Relaxed structures from a DFT study of a free-standing 1.07 nm thick (111) film of NiAl (Pm-3m); 13 atomic layers, both faces Al-terminated, with 7.1 O atoms/nm² adsorbed in an ordered layer on the top face

They can include metastable forms, forms that only their symmetry keeps from distorting, and reference structures, such as a clean host or a free molecule. Many lattices were held, and may come from another functional.

A film (7 Al, 6 Ni and 1 O atoms), relaxed in PBEsol:
14
Lattice="4.0469 0 0 2.0234 3.5047 0 0 0 24.9" pbc="T T F"
Al 3.972 0.031 7.582
Ni 1.954 1.197 8.429
Al 3.972 2.37 9.104
Ni 3.966 0.04 10.021
Al 1.936 1.214 10.86
Ni 3.95 2.39 11.615
Al 3.96 0.05 12.483
Ni 1.939 1.22 13.38
Al 3.966 2.384 14.068
Ni 3.982 0.041 14.993
Al 1.911 1.225 15.914
Ni 3.858 2.43 16.402
Al 6.042 3.497 17.437
O 1.124 1.766 17.747

A film (7 Al, 6 Ni and 1 O atoms), relaxed in PBEsol:
14
Lattice="4.0469 0 0 2.0234 3.5047 0 0 0 24.9" pbc="T T F"
Al 6.051 3.482 7.597
Ni 2.008 1.141 8.445
Al 4.026 2.312 9.119
Ni 6.041 3.48 10.038
Al 1.987 1.144 10.877
Ni 4 2.315 11.63
Al 6.031 3.471 12.498
Ni 1.984 1.129 13.397
Al 4.013 2.293 14.084
Ni 2.004 3.448 15.008
Al 1.967 1.145 15.929
Ni 3.924 2.36 16.416
Al 2.066 3.44 17.45
O 1.104 1.546 17.762

A film (7 Al, 6 Ni and 1 O atoms), relaxed in PBEsol:
14
Lattice="4.0469 0 0 2.0234 3.5047 0 0 0 24.9" pbc="T T F"
Al 0.017 0.011 7.566
Ni 2.034 1.177 8.414
Al 4.063 2.349 9.088
Ni 0.022 0.017 10.006
Al 2.051 1.19 10.845
Ni 4.084 2.365 11.6
Al 0.026 0.026 12.466
Ni 2.046 1.197 13.365
Al 4.065 2.362 14.053
Ni 4.049 0.022 14.976
Al 2.075 1.205 15.898
Ni 4.172 2.408 16.385
Al 6.037 3.476 17.417
O 2.854 1.758 17.734

A film (7 Al, 6 Ni and 1 O atoms), relaxed in PBEsol:
14
Lattice="4.0469 0 0 2.0234 3.5047 0 0 0 24.9" pbc="T T F"
Al 4.014 0.043 7.548
Ni 1.991 1.219 8.396
Al 4.014 2.383 9.071
Ni 4.014 0.043 9.989
Al 1.991 1.207 10.829
Ni 4.014 2.368 11.584
Al 4.014 0.047 12.452
Ni 1.991 1.221 13.351
Al 4.014 2.396 14.039
Ni 4.014 0.081 14.965
Al 1.991 1.202 15.886
Ni 4.014 2.287 16.372
Al 4.014 0.141 17.41
O 1.991 0.253 17.718

A film (7 Al, 6 Ni and 1 O atoms), relaxed in r2SCAN:
14
Lattice="4.0469 0 0 2.0234 3.5047 0 0 0 24.9" pbc="T T F"
Al 4.014 0.046 7.554
Ni 1.991 1.217 8.393
Al 4.014 2.382 9.066
Ni 4.014 0.045 9.986
Al 1.991 1.207 10.829
Ni 4.014 2.366 11.583
Al 4.014 0.045 12.452
Ni 1.991 1.222 13.356
Al 4.014 2.397 14.039
Ni 4.014 0.081 14.965
Al 1.991 1.203 15.899
Ni 4.014 2.284 16.374
Al 4.014 0.151 17.399
O 1.991 0.245 17.714
